Relaxed structures from a DFT study of these cases:
- dimethylbis(methylcyclopentadienyl)hafnium adsorbed on bare Pt(111)
- the reaction Hf(MeCp)2Me2 → Hf(MeCp)Me2* + MeCp* (Hf(MeCp)2Me2 = dimethylbis(methylcyclopentadienyl)hafnium) on bare Pt(111)
- the reaction Hf(MeCp)2Me2 → Hf(MeCp)2Me* + Me* (Hf(MeCp)2Me2 = dimethylbis(methylcyclopentadienyl)hafnium) on bare Pt(111)
- the reaction Hf(MeCp)2Me2 → C14H19Hf* + H* (by C-H scission; Hf(MeCp)2Me2 = dimethylbis(methylcyclopentadienyl)hafnium) on bare Pt(111)

They can include metastable forms and reference structures, such as a clean host or a free molecule. Learned potentials proposed many of the starting structures, and made any amorphous part.

A slab (C14H20HfPt64), relaxed in r2SCAN+rVV10 with the first 32 atoms held:
99
Lattice="11.1024 0 0 -5.5512 9.615 0 0 0 30" pbc="T T F"
Pt 0 1.602 6
Pt 2.776 1.602 6
Pt 5.551 1.602 6
Pt 8.327 1.602 6
Pt -1.388 4.006 6
Pt 1.388 4.006 6
Pt 4.163 4.006 6
Pt 6.939 4.006 6
Pt -2.776 6.41 6
Pt 0 6.41 6
Pt 2.776 6.41 6
Pt 5.551 6.41 6
Pt -4.163 8.814 6
Pt -1.388 8.814 6
Pt 1.388 8.814 6
Pt 4.163 8.814 6
Pt 1.388 0.801 8.266
Pt 4.163 0.801 8.266
Pt 6.939 0.801 8.266
Pt 9.715 0.801 8.266
Pt 0 3.205 8.266
Pt 2.776 3.205 8.266
Pt 5.551 3.205 8.266
Pt 8.327 3.205 8.266
Pt -1.388 5.609 8.266
Pt 1.388 5.609 8.266
Pt 4.163 5.609 8.266
Pt 6.939 5.609 8.266
Pt -2.776 8.012 8.266
Pt 0 8.012 8.266
Pt 2.776 8.012 8.266
Pt 5.551 8.012 8.266
Pt 0.004 0.001 10.507
Pt 5.551 -0.001 10.513
Pt 1.392 2.401 10.51
Pt 4.169 2.401 10.504
Pt 6.937 2.404 10.507
Pt 9.714 2.403 10.512
Pt -2.772 4.807 10.513
Pt 0 4.809 10.511
Pt 2.776 4.806 10.507
Pt 5.556 4.823 10.537
Pt -1.392 7.213 10.508
Pt 1.388 7.216 10.504
Pt 4.177 7.203 10.532
Pt 6.925 7.199 10.549
Pt -2.774 9.609 10.506
Pt 2.774 9.613 10.504
Pt 0.004 1.608 12.797
Pt 2.78 1.601 12.798
Pt 5.556 1.596 12.803
Pt 8.33 1.601 12.799
Pt -1.381 4.002 12.801
Pt 1.388 4.002 12.793
Pt 4.161 3.983 12.773
Pt 6.955 3.983 12.79
Pt -2.747 6.409 12.797
Pt 0.003 6.411 12.798
Pt 2.752 6.412 12.778
Pt -4.144 8.831 12.789
Pt -1.38 8.815 12.802
Pt 1.386 8.815 12.803
Pt 4.157 8.832 12.772
Pt 5.567 6.409 12.923
C 5.402 6.401 14.965
H 4.289 6.534 15.009
H 3.322 4.167 15.228
H 5.741 5.425 15.327
H 3.482 8.94 15.267
H 5.967 7.253 15.356
H -4.942 9.458 15.379
H 1.096 6.046 15.506
H 0.392 4.596 16.182
C 3.331 4.376 16.296
C 3.638 8.772 16.331
C 0.988 5.478 16.436
C 0.539 0.001 16.461
H 0.535 1.085 16.609
H 5.266 3.495 16.949
H -4.108 9.224 16.931
C 2.305 5.053 17.002
H 1.656 8.024 16.99
C 4.848 9.016 17.032
H 0.415 6.074 17.148
C 4.352 4.013 17.203
Hf 4.369 6.503 17.152
C 2.675 8.279 17.237
H 6.83 5.343 17.887
H -4.066 7.099 17.903
C 6.354 6.286 18.174
C 2.717 5.111 18.362
C 4.621 8.66 18.384
C 3.974 4.467 18.487
C 3.285 8.207 18.517
H 2.14 5.539 19.168
H 5.351 8.723 19.177
H 6.286 6.284 19.267
H 4.546 4.354 19.395
H 2.809 7.899 19.435

A slab (C14H20HfPt64), relaxed in r2SCAN+rVV10 with the first 32 atoms held:
99
Lattice="11.1024 0 0 -5.5512 9.615 0 0 0 30" pbc="T T F"
Pt 0 1.602 6
Pt 2.776 1.602 6
Pt 5.551 1.602 6
Pt 8.327 1.602 6
Pt -1.388 4.006 6
Pt 1.388 4.006 6
Pt 4.163 4.006 6
Pt 6.939 4.006 6
Pt -2.776 6.41 6
Pt 0 6.41 6
Pt 2.776 6.41 6
Pt 5.551 6.41 6
Pt -4.163 8.814 6
Pt -1.388 8.814 6
Pt 1.388 8.814 6
Pt 4.163 8.814 6
Pt 1.388 0.801 8.266
Pt 4.163 0.801 8.266
Pt 6.939 0.801 8.266
Pt 9.715 0.801 8.266
Pt 0 3.205 8.266
Pt 2.776 3.205 8.266
Pt 5.551 3.205 8.266
Pt 8.327 3.205 8.266
Pt -1.388 5.609 8.266
Pt 1.388 5.609 8.266
Pt 4.163 5.609 8.266
Pt 6.939 5.609 8.266
Pt -2.776 8.012 8.266
Pt 0 8.012 8.266
Pt 2.776 8.012 8.266
Pt 5.551 8.012 8.266
Pt 8.324 0.019 10.457
Pt -1.371 2.406 10.49
Pt 1.429 2.357 10.543
Pt 4.121 2.355 10.544
Pt 6.928 2.406 10.484
Pt -2.773 4.841 10.505
Pt -0.002 4.801 10.483
Pt 2.775 4.785 10.489
Pt 5.552 4.795 10.48
Pt 1.377 7.207 10.479
Pt 4.173 7.206 10.477
Pt -5.487 9.611 10.528
Pt -0.063 9.608 10.53
Pt -4.141 7.26 10.552
Pt -1.409 7.262 10.559
Pt -2.775 9.605 10.906
Pt 0.004 6.378 12.745
Pt 5.548 6.367 12.733
Pt 1.436 8.824 12.686
Pt 4.113 8.831 12.674
Pt -0.03 1.641 12.766
Pt 5.589 1.64 12.754
Pt 8.33 1.636 12.78
Pt -1.386 4.016 12.792
Pt 1.386 3.999 12.754
Pt 4.165 3.998 12.759
Pt 6.946 4.015 12.784
Pt -2.773 6.39 12.825
Pt 2.775 6.39 12.752
Pt 2.788 1.579 13.237
Pt -4.253 8.794 13.177
Pt -1.296 8.803 13.2
C 5.749 8.676 14.949
H 0.608 9.467 14.916
H 4.996 9.472 14.949
H 2.774 3.424 14.96
H 5.262 7.708 15.049
C -0.225 8.761 14.998
H 5.741 2.096 15.098
H 0.169 7.772 15.223
C 2.768 2.385 15.308
H 7.088 5.773 15.352
H -1.355 5.987 15.386
H 0.57 2.031 15.501
Hf -2.806 8.742 15.463
C 1.566 1.808 15.86
H -4.858 8.86 15.926
H -0.728 9.143 15.913
C 3.865 1.904 16.131
C 5.269 2.365 16.057
H 5.308 3.459 16.087
C -3.442 6.348 16.07
C -2.028 6.462 16.088
C 1.905 0.963 16.915
H 5.873 1.963 16.872
H 5.051 6.624 16.905
C 3.344 1.023 17.076
C -3.967 7.067 17.171
C -1.68 7.278 17.188
H -0.68 7.547 17.489
H 1.211 0.515 17.612
C 5.719 7.062 17.645
C -2.874 7.673 17.833
H 3.907 0.598 17.895
H 5.348 8.061 17.888
H 5.644 6.461 18.556
H -2.944 8.29 18.718

A slab (C14H20HfPt64), relaxed in r2SCAN+rVV10 with the first 32 atoms held:
99
Lattice="11.1024 0 0 -5.5512 9.615 0 0 0 30" pbc="T T F"
Pt 0 1.602 6
Pt 2.776 1.602 6
Pt 5.551 1.602 6
Pt 8.327 1.602 6
Pt -1.388 4.006 6
Pt 1.388 4.006 6
Pt 4.163 4.006 6
Pt 6.939 4.006 6
Pt -2.776 6.41 6
Pt 0 6.41 6
Pt 2.776 6.41 6
Pt 5.551 6.41 6
Pt -4.163 8.814 6
Pt -1.388 8.814 6
Pt 1.388 8.814 6
Pt 4.163 8.814 6
Pt 1.388 0.801 8.266
Pt 4.163 0.801 8.266
Pt 6.939 0.801 8.266
Pt 9.715 0.801 8.266
Pt 0 3.205 8.266
Pt 2.776 3.205 8.266
Pt 5.551 3.205 8.266
Pt 8.327 3.205 8.266
Pt -1.388 5.609 8.266
Pt 1.388 5.609 8.266
Pt 4.163 5.609 8.266
Pt 6.939 5.609 8.266
Pt -2.776 8.012 8.266
Pt 0 8.012 8.266
Pt 2.776 8.012 8.266
Pt 5.551 8.012 8.266
Pt 0.009 0.004 10.51
Pt 2.786 0.003 10.505
Pt 5.552 0.021 10.538
Pt -1.378 2.409 10.5
Pt 1.394 2.411 10.505
Pt 6.942 2.398 10.518
Pt -0.002 4.81 10.504
Pt 2.797 4.793 10.542
Pt 5.544 4.807 10.524
Pt -4.154 7.215 10.501
Pt -1.386 7.203 10.501
Pt 1.381 7.204 10.499
Pt 4.157 7.213 10.503
Pt 2.776 9.606 10.503
Pt 4.185 2.414 10.565
Pt 8.292 4.787 10.55
Pt 0.016 1.605 12.801
Pt 2.772 1.602 12.772
Pt 8.388 1.578 12.762
Pt -1.376 4.005 12.797
Pt 1.37 4.013 12.805
Pt -2.769 6.412 12.797
Pt -0.007 6.402 12.806
Pt 2.756 6.441 12.8
Pt 5.561 6.464 12.761
Pt -4.151 8.821 12.799
Pt -1.391 8.788 12.796
Pt 1.409 8.775 12.798
Pt 4.181 8.818 12.798
Pt 5.605 1.516 12.874
Pt 6.914 3.99 12.852
Pt 4.106 4.083 12.904
C 6.162 3.548 14.756
C 5.972 2.063 14.959
C 4.783 4.112 14.961
H 6.815 1.415 15.178
H 7.031 4.071 15.206
H 4.669 5.156 15.228
H -1.681 9.569 15.261
C 4.693 1.874 15.648
C 4.01 3.082 15.638
H 8.817 2.375 15.797
H -1.927 5.076 15.806
H 2.998 3.223 15.995
C 4.18 0.563 16.125
H 6.369 6.092 16.676
H -0.601 9.608 16.651
H 3.316 0.691 16.776
C 8.495 2.575 16.814
C -1.851 5.05 16.897
H -0.785 5.072 17.138
Hf 6.127 3.305 17.238
H -2.303 5.958 17.297
H 7.663 0.616 17.484
C 8.621 3.822 17.47
C 5.927 5.499 17.486
H 4.848 5.707 17.482
C 7.885 1.652 17.7
H 6.329 5.885 18.426
H 3.661 3.122 18.56
C 4.664 2.767 18.822
C 8.084 3.66 18.773
C 7.641 2.325 18.922
H 4.588 1.689 19.002
H 8.011 4.437 19.519
H 7.186 1.9 19.802
H 4.937 3.229 19.777

A slab (C14H20HfPt64), relaxed in r2SCAN+rVV10 with the first 32 atoms held:
99
Lattice="11.1024 0 0 -5.5512 9.615 0 0 0 30" pbc="T T F"
Pt 0 1.602 6
Pt 2.776 1.602 6
Pt 5.551 1.602 6
Pt 8.327 1.602 6
Pt -1.388 4.006 6
Pt 1.388 4.006 6
Pt 4.163 4.006 6
Pt 6.939 4.006 6
Pt -2.776 6.41 6
Pt 0 6.41 6
Pt 2.776 6.41 6
Pt 5.551 6.41 6
Pt -4.163 8.814 6
Pt -1.388 8.814 6
Pt 1.388 8.814 6
Pt 4.163 8.814 6
Pt 1.388 0.801 8.266
Pt 4.163 0.801 8.266
Pt 6.939 0.801 8.266
Pt 9.715 0.801 8.266
Pt 0 3.205 8.266
Pt 2.776 3.205 8.266
Pt 5.551 3.205 8.266
Pt 8.327 3.205 8.266
Pt -1.388 5.609 8.266
Pt 1.388 5.609 8.266
Pt 4.163 5.609 8.266
Pt 6.939 5.609 8.266
Pt -2.776 8.012 8.266
Pt 0 8.012 8.266
Pt 2.776 8.012 8.266
Pt 5.551 8.012 8.266
Pt -1.379 2.404 10.485
Pt 1.39 2.432 10.516
Pt 4.15 2.419 10.491
Pt 6.936 2.409 10.488
Pt -2.764 4.806 10.493
Pt 5.53 4.802 10.492
Pt -1.364 7.196 10.505
Pt 4.117 7.184 10.542
Pt 6.928 7.205 10.491
Pt -2.774 9.611 10.484
Pt 0.023 9.596 10.538
Pt 2.751 9.604 10.54
Pt 5.536 9.601 10.489
Pt 0.036 4.816 10.56
Pt 2.736 4.843 10.583
Pt 1.403 7.259 10.662
Pt 5.52 1.635 12.727
Pt 8.354 1.641 12.734
Pt -0.003 1.578 12.759
Pt 2.776 1.565 12.756
Pt -1.393 4.009 12.776
Pt 4.144 4.035 12.797
Pt 6.926 4.015 12.771
Pt -2.785 6.401 12.765
Pt -0.005 6.397 12.831
Pt 5.538 6.399 12.756
Pt -4.173 8.795 12.777
Pt -1.409 8.819 12.761
Pt 4.171 8.811 12.766
Pt 1.4 3.931 13.02
Pt 2.728 6.379 13.109
Pt 1.399 8.834 13.154
H 5.139 7.212 14.867
C 6.914 0.179 15.005
C 1.526 3.418 15.009
H -1.48 7.6 14.991
H 5.957 0.7 15.08
H 7.726 0.907 15.072
H 2.14 2.523 15.135
H -0.453 5.141 15.16
H 0.523 3.226 15.393
H 4.399 4.498 15.412
H 1.998 4.248 15.53
Hf 1.863 7.345 15.541
C 4.477 7.334 15.717
C -0.254 5.95 15.847
C -0.805 7.245 15.761
H 4.176 9.523 15.758
H 1.404 9.278 16.004
C 3.991 8.556 16.203
H 4.236 0.246 16.383
C 4.445 4.851 16.45
C 4.034 6.281 16.56
H 5.484 4.74 16.774
C -0.405 7.99 16.895
C 0.533 5.894 17.024
H 3.825 4.2 17.068
C -0.908 9.348 17.257
H 1.038 5.021 17.407
C 3.228 8.279 17.372
C 3.292 6.882 17.598
H 5.415 0.364 17.704
C 0.417 7.152 17.673
H 2.756 9.01 18.012
H -1.717 9.256 17.986
H 2.85 6.349 18.424
H 0.857 7.425 18.62

A slab (C14H20HfPt64), relaxed in r2SCAN+rVV10 with the first 32 atoms held:
99
Lattice="11.1024 0 0 -5.5512 9.615 0 0 0 30" pbc="T T F"
Pt 0 1.602 6
Pt 2.776 1.602 6
Pt 5.551 1.602 6
Pt 8.327 1.602 6
Pt -1.388 4.006 6
Pt 1.388 4.006 6
Pt 4.163 4.006 6
Pt 6.939 4.006 6
Pt -2.776 6.41 6
Pt 0 6.41 6
Pt 2.776 6.41 6
Pt 5.551 6.41 6
Pt -4.163 8.814 6
Pt -1.388 8.814 6
Pt 1.388 8.814 6
Pt 4.163 8.814 6
Pt 1.388 0.801 8.266
Pt 4.163 0.801 8.266
Pt 6.939 0.801 8.266
Pt 9.715 0.801 8.266
Pt 0 3.205 8.266
Pt 2.776 3.205 8.266
Pt 5.551 3.205 8.266
Pt 8.327 3.205 8.266
Pt -1.388 5.609 8.266
Pt 1.388 5.609 8.266
Pt 4.163 5.609 8.266
Pt 6.939 5.609 8.266
Pt -2.776 8.012 8.266
Pt 0 8.012 8.266
Pt 2.776 8.012 8.266
Pt 5.551 8.012 8.266
Pt 0 0 10.505
Pt 2.774 0 10.504
Pt -1.385 2.398 10.507
Pt 1.387 2.405 10.504
Pt 4.161 2.396 10.506
Pt 6.939 2.396 10.512
Pt -0.002 4.819 10.541
Pt 2.777 4.816 10.537
Pt 5.552 4.803 10.508
Pt 8.325 4.804 10.508
Pt -4.163 7.217 10.493
Pt -1.376 7.209 10.522
Pt 4.15 7.207 10.523
Pt 0.004 9.608 10.508
Pt 2.774 9.609 10.508
Pt 1.389 7.188 10.579
Pt 0.001 1.597 12.809
Pt 2.772 1.597 12.808
Pt 5.552 1.598 12.808
Pt 8.325 1.597 12.811
Pt -1.403 3.975 12.79
Pt 1.386 3.974 12.791
Pt 4.18 3.969 12.787
Pt 6.94 3.991 12.801
Pt -2.807 6.407 12.775
Pt 5.583 6.406 12.774
Pt -4.164 8.818 12.801
Pt -1.404 8.838 12.786
Pt 1.389 8.836 12.794
Pt 4.176 8.833 12.787
Pt -0.051 6.412 12.899
Pt 2.826 6.394 12.898
C 2.991 6.347 14.969
C -0.217 6.46 14.968
H 2.492 5.387 15.161
H 0.256 5.487 15.166
H 2.501 7.313 15.16
H 0.297 7.412 15.16
H 4.027 6.342 15.304
H -1.253 6.486 15.302
H -0.971 3.605 15.438
H 3.738 9.18 15.422
H 1.728 3.388 15.734
H 1.03 9.415 15.739
C -1.078 3.747 16.521
C 3.843 9.067 16.508
C 1.508 3.88 16.677
H -1.874 4.473 16.693
H 4.651 8.359 16.702
C 1.259 8.922 16.68
Hf 1.389 6.4 16.835
H 9.71 0.426 16.893
H -1.412 2.79 16.931
C 0.205 4.15 17.165
C 2.566 8.658 17.16
H 3.533 4.253 17.546
C 2.459 4.342 17.631
H -0.759 8.541 17.562
C 0.315 8.456 17.64
C 0.354 4.815 18.409
C 2.427 7.989 18.403
C 1.741 4.898 18.714
C 1.042 7.9 18.717
H -0.459 5.146 19.039
H 3.245 7.659 19.027
H 2.17 5.322 19.609
H 0.622 7.474 19.614

A slab (C14H20HfPt64), relaxed in r2SCAN+rVV10 with the first 32 atoms held:
99
Lattice="11.1024 0 0 -5.5512 9.615 0 0 0 30" pbc="T T F"
Pt 0 1.602 6
Pt 2.776 1.602 6
Pt 5.551 1.602 6
Pt 8.327 1.602 6
Pt -1.388 4.006 6
Pt 1.388 4.006 6
Pt 4.163 4.006 6
Pt 6.939 4.006 6
Pt -2.776 6.41 6
Pt 0 6.41 6
Pt 2.776 6.41 6
Pt 5.551 6.41 6
Pt -4.163 8.814 6
Pt -1.388 8.814 6
Pt 1.388 8.814 6
Pt 4.163 8.814 6
Pt 1.388 0.801 8.266
Pt 4.163 0.801 8.266
Pt 6.939 0.801 8.266
Pt 9.715 0.801 8.266
Pt 0 3.205 8.266
Pt 2.776 3.205 8.266
Pt 5.551 3.205 8.266
Pt 8.327 3.205 8.266
Pt -1.388 5.609 8.266
Pt 1.388 5.609 8.266
Pt 4.163 5.609 8.266
Pt 6.939 5.609 8.266
Pt -2.776 8.012 8.266
Pt 0 8.012 8.266
Pt 2.776 8.012 8.266
Pt 5.551 8.012 8.266
Pt 5.526 0 10.52
Pt 8.342 0 10.483
Pt -1.367 2.407 10.485
Pt 1.415 2.391 10.527
Pt 6.96 2.413 10.475
Pt -2.768 4.848 10.466
Pt 0.013 4.823 10.496
Pt 2.796 4.796 10.538
Pt 5.543 4.81 10.536
Pt 1.401 7.199 10.532
Pt 4.146 7.198 10.548
Pt -4.136 7.268 10.539
Pt -1.396 7.266 10.545
Pt -5.499 9.602 10.545
Pt 4.156 2.42 10.574
Pt 2.795 0.04 10.739
Pt 5.668 1.645 12.732
Pt -0.032 1.641 12.776
Pt 8.371 1.599 12.795
Pt -1.408 4.017 12.767
Pt 1.283 4.029 12.769
Pt 7.043 4.009 12.772
Pt -2.764 6.361 12.824
Pt -0.038 6.47 12.793
Pt 5.619 6.5 12.755
Pt 1.445 8.828 12.751
Pt 4.169 8.83 12.776
Pt 4.363 4.063 12.94
Pt 2.718 6.362 12.935
Pt 2.772 1.801 13.069
Pt -4.152 8.917 13.109
Pt -1.318 8.971 13.056
C 1.785 4.082 14.761
C 2.583 5.365 14.823
C 2.731 2.907 14.904
C 4.082 3.51 15.046
C 3.971 4.927 14.958
Hf -2.611 7.549 14.983
C -0.749 9.037 15.082
H 0.232 9.515 15.081
H 0.52 0.49 15.205
H 4.765 5.604 15.245
C -4.525 9.136 15.16
H 5.502 1.908 15.294
H 0.865 4.03 15.34
H 8.176 4.464 15.402
H 2.223 6.162 15.475
H 2.451 2.146 15.64
H -0.504 8.075 15.577
H 5.902 8.393 15.595
H 4.158 0.026 15.747
C 5.216 2.85 15.761
H 6.099 3.488 15.763
H -3.674 9.299 15.871
C -2.798 5.298 16.078
H -0.587 5.497 16.169
C -1.561 5.847 16.481
H 6.217 5.923 16.554
C 7.28 6.083 16.659
H 4.921 2.652 16.8
C -1.829 6.951 17.335
C -3.228 7.101 17.455
H -1.092 7.576 17.82
H 6.188 8.352 17.934
C -3.942 8.069 18.341
H -3.36 8.98 18.495
H -4.116 7.622 19.323

A slab (C14H20HfPt64), relaxed in r2SCAN+rVV10 with the first 32 atoms held:
99
Lattice="11.1024 0 0 -5.5512 9.615 0 0 0 30" pbc="T T F"
Pt 0 1.602 6
Pt 2.776 1.602 6
Pt 5.551 1.602 6
Pt 8.327 1.602 6
Pt -1.388 4.006 6
Pt 1.388 4.006 6
Pt 4.163 4.006 6
Pt 6.939 4.006 6
Pt -2.776 6.41 6
Pt 0 6.41 6
Pt 2.776 6.41 6
Pt 5.551 6.41 6
Pt -4.163 8.814 6
Pt -1.388 8.814 6
Pt 1.388 8.814 6
Pt 4.163 8.814 6
Pt 1.388 0.801 8.266
Pt 4.163 0.801 8.266
Pt 6.939 0.801 8.266
Pt 9.715 0.801 8.266
Pt 0 3.205 8.266
Pt 2.776 3.205 8.266
Pt 5.551 3.205 8.266
Pt 8.327 3.205 8.266
Pt -1.388 5.609 8.266
Pt 1.388 5.609 8.266
Pt 4.163 5.609 8.266
Pt 6.939 5.609 8.266
Pt -2.776 8.012 8.266
Pt 0 8.012 8.266
Pt 2.776 8.012 8.266
Pt 5.551 8.012 8.266
Pt 8.366 -0.001 10.507
Pt -1.373 2.402 10.489
Pt 1.4 2.377 10.502
Pt 4.149 2.392 10.506
Pt 6.94 2.393 10.48
Pt -2.775 4.832 10.5
Pt -0.003 4.809 10.489
Pt 2.779 4.805 10.495
Pt 5.549 4.822 10.497
Pt -4.163 7.228 10.548
Pt 1.389 7.205 10.485
Pt 4.169 7.238 10.54
Pt -0.032 9.604 10.527
Pt -1.393 7.244 10.578
Pt -5.527 9.58 10.578
Pt -2.772 9.575 10.63
Pt 1.429 8.817 12.692
Pt -0.011 1.583 12.764
Pt 2.769 1.576 12.817
Pt 5.575 1.636 12.76
Pt 8.327 1.626 12.767
Pt -1.376 3.998 12.77
Pt 1.386 3.999 12.765
Pt 4.156 4.002 12.783
Pt 6.93 3.999 12.76
Pt -2.784 6.409 12.812
Pt 0.018 6.378 12.772
Pt 2.779 6.388 12.773
Pt 5.536 6.391 12.8
Pt 4.154 8.812 13.004
Pt -4.193 8.776 13.071
Pt -1.334 8.826 13.137
H 7.763 5.371 14.765
H 2.503 2.492 14.865
H 5.704 0.254 15.032
C 3.823 8.88 15.03
C -0.456 8.963 15.023
H 0.174 8.092 15.198
H 8.963 0.242 15.295
H 0.167 1.246 15.292
H 3.122 8.089 15.303
H 5.117 6.302 15.355
Hf -2.986 8.703 15.463
H 4.778 8.719 15.526
C 2.31 1.734 15.624
C -3.146 6.081 15.568
H -0.94 6.191 15.589
C 1.063 1.125 15.888
H 5.01 2.262 15.858
H -1.026 9.084 15.983
C -1.88 6.448 16.057
C 5.503 6.245 16.38
C 6.953 6.585 16.442
C 3.22 1.382 16.648
H 5.357 5.213 16.714
C 4.581 1.967 16.82
H 4.901 6.895 17.016
C 1.194 0.373 17.072
C -2.077 7.185 17.249
H 5.272 1.286 17.32
H 4.508 2.868 17.436
C 2.532 0.527 17.538
C -3.47 7.234 17.497
H -5.15 9.441 17.558
H -1.302 7.593 17.881
H 2.944 0.111 18.445
H -3.942 7.68 18.357

A slab (C14H20HfPt64), relaxed in r2SCAN+rVV10 with the first 32 atoms held:
99
Lattice="11.1024 0 0 -5.5512 9.615 0 0 0 30" pbc="T T F"
Pt 0 1.602 6
Pt 2.776 1.602 6
Pt 5.551 1.602 6
Pt 8.327 1.602 6
Pt -1.388 4.006 6
Pt 1.388 4.006 6
Pt 4.163 4.006 6
Pt 6.939 4.006 6
Pt -2.776 6.41 6
Pt 0 6.41 6
Pt 2.776 6.41 6
Pt 5.551 6.41 6
Pt -4.163 8.814 6
Pt -1.388 8.814 6
Pt 1.388 8.814 6
Pt 4.163 8.814 6
Pt 1.388 0.801 8.266
Pt 4.163 0.801 8.266
Pt 6.939 0.801 8.266
Pt 9.715 0.801 8.266
Pt 0 3.205 8.266
Pt 2.776 3.205 8.266
Pt 5.551 3.205 8.266
Pt 8.327 3.205 8.266
Pt -1.388 5.609 8.266
Pt 1.388 5.609 8.266
Pt 4.163 5.609 8.266
Pt 6.939 5.609 8.266
Pt -2.776 8.012 8.266
Pt 0 8.012 8.266
Pt 2.776 8.012 8.266
Pt 5.551 8.012 8.266
Pt 0.066 0.003 10.526
Pt 8.325 0.022 10.462
Pt -1.372 2.414 10.485
Pt 4.123 2.369 10.54
Pt 6.928 2.413 10.484
Pt -2.772 4.842 10.501
Pt 0.005 4.809 10.501
Pt 2.771 4.799 10.51
Pt 5.549 4.803 10.48
Pt 1.377 7.215 10.496
Pt 4.16 7.212 10.487
Pt -4.145 7.252 10.541
Pt -0.068 9.614 10.526
Pt 1.426 2.382 10.556
Pt -1.396 7.25 10.559
Pt -2.778 9.579 10.842
Pt 5.59 1.664 12.745
Pt 5.559 6.392 12.728
Pt 1.414 8.876 12.691
Pt 4.131 8.866 12.684
Pt -0.029 1.654 12.761
Pt 8.333 1.656 12.78
Pt -1.413 4.026 12.789
Pt 1.374 4.005 12.821
Pt 4.197 4.034 12.776
Pt 6.951 4.041 12.789
Pt -2.78 6.413 12.825
Pt -0.041 6.425 12.779
Pt 2.812 6.45 12.798
Pt 2.798 1.707 13.097
Pt -4.197 8.83 13.183
Pt -1.362 8.854 13.212
H 1.422 5.659 13.676
C 5.783 8.547 14.925
H 4.886 9.184 14.873
H 0.623 9.367 14.885
H 5.631 1.857 14.975
H 5.47 7.511 15.035
C -0.274 8.741 14.988
C 2.704 1.753 15.085
H 0.04 7.729 15.226
H 0.51 1.528 15.335
H 7.068 5.906 15.535
H -1.394 6.1 15.517
Hf -2.834 8.944 15.685
C 1.492 1.492 15.785
C 5.169 2.113 15.942
H -4.934 8.857 15.921
H -0.71 9.19 15.909
H 5.198 3.206 15.993
C 3.758 1.66 16.055
C -3.448 6.48 16.243
C -2.045 6.584 16.232
H 5.792 1.711 16.743
C 1.785 1.119 17.116
H 5.038 6.911 17.077
C 3.188 1.214 17.275
C -3.953 7.236 17.336
C -1.666 7.426 17.31
H -0.658 7.685 17.594
C 5.739 7.26 17.834
H 1.069 0.869 17.885
C -2.842 7.824 17.982
H 3.741 1.057 18.191
H 5.427 8.256 18.154
H 5.645 6.598 18.699
H -2.892 8.45 18.861

A slab (C14H20HfPt64), relaxed in r2SCAN+rVV10 with the first 32 atoms held:
99
Lattice="11.1024 0 0 -5.5512 9.615 0 0 0 30" pbc="T T F"
Pt 0 1.602 6
Pt 2.776 1.602 6
Pt 5.551 1.602 6
Pt 8.327 1.602 6
Pt -1.388 4.006 6
Pt 1.388 4.006 6
Pt 4.163 4.006 6
Pt 6.939 4.006 6
Pt -2.776 6.41 6
Pt 0 6.41 6
Pt 2.776 6.41 6
Pt 5.551 6.41 6
Pt -4.163 8.814 6
Pt -1.388 8.814 6
Pt 1.388 8.814 6
Pt 4.163 8.814 6
Pt 1.388 0.801 8.266
Pt 4.163 0.801 8.266
Pt 6.939 0.801 8.266
Pt 9.715 0.801 8.266
Pt 0 3.205 8.266
Pt 2.776 3.205 8.266
Pt 5.551 3.205 8.266
Pt 8.327 3.205 8.266
Pt -1.388 5.609 8.266
Pt 1.388 5.609 8.266
Pt 4.163 5.609 8.266
Pt 6.939 5.609 8.266
Pt -2.776 8.012 8.266
Pt 0 8.012 8.266
Pt 2.776 8.012 8.266
Pt 5.551 8.012 8.266
Pt 8.339 0.026 10.455
Pt -1.391 2.438 10.476
Pt 1.422 2.373 10.521
Pt 4.139 2.381 10.549
Pt 6.931 2.426 10.487
Pt -0.004 4.806 10.476
Pt 2.802 4.774 10.534
Pt -2.8 4.869 10.515
Pt 1.391 7.192 10.479
Pt 4.175 7.2 10.492
Pt -5.509 9.607 10.516
Pt -0.033 9.608 10.505
Pt 5.515 4.789 10.55
Pt -1.411 7.242 10.564
Pt -4.155 7.251 10.604
Pt -2.761 9.602 10.727
Pt 5.599 1.638 12.74
Pt -0.07 1.682 12.709
Pt 1.351 4.03 12.744
Pt 1.467 8.828 12.673
Pt 4.107 8.81 12.71
Pt 8.325 1.65 12.773
Pt -1.419 4.062 12.793
Pt 6.954 4.058 12.787
Pt 0.017 6.38 12.751
Pt 2.781 6.379 12.781
Pt 5.516 6.382 12.805
Pt -2.782 6.47 12.942
Pt 2.729 1.603 13.034
Pt 4.158 3.923 13.02
Pt -1.25 8.835 13.041
Pt -4.301 8.866 13.083
H 5.978 0.016 14.924
C -0.252 8.775 14.9
H 0.17 0.794 14.966
C 3.763 3.258 15.039
C -5.108 9.35 14.972
C 2.672 2.228 15.06
H 0.307 7.851 15.05
H 5.099 8.754 15.14
H 1.659 2.62 15.161
Hf -2.738 8.494 15.212
H 3.455 4.28 15.302
H 7.994 5.346 15.374
H 6.264 4.223 15.459
H 5.281 6.427 15.539
H 6.988 2.639 15.637
C 4.85 2.687 15.848
H -0.811 8.954 15.846
H -4.546 9.256 15.932
C 3.062 1.152 16.039
C 6.2 3.294 16.025
C -3.006 6.148 16.09
H -0.801 6.279 16.277
C 4.395 1.567 16.473
C -1.774 6.64 16.577
C 5.575 6.61 16.58
C 7.041 6.867 16.709
H 2.338 1.062 16.86
H 4.991 7.448 16.962
H 6.426 3.504 17.075
H 4.985 1.029 17.211
H 5.296 5.724 17.156
C -2.052 7.682 17.495
C -3.455 7.825 17.568
H -1.327 8.265 18.045
H -3.988 8.531 18.19
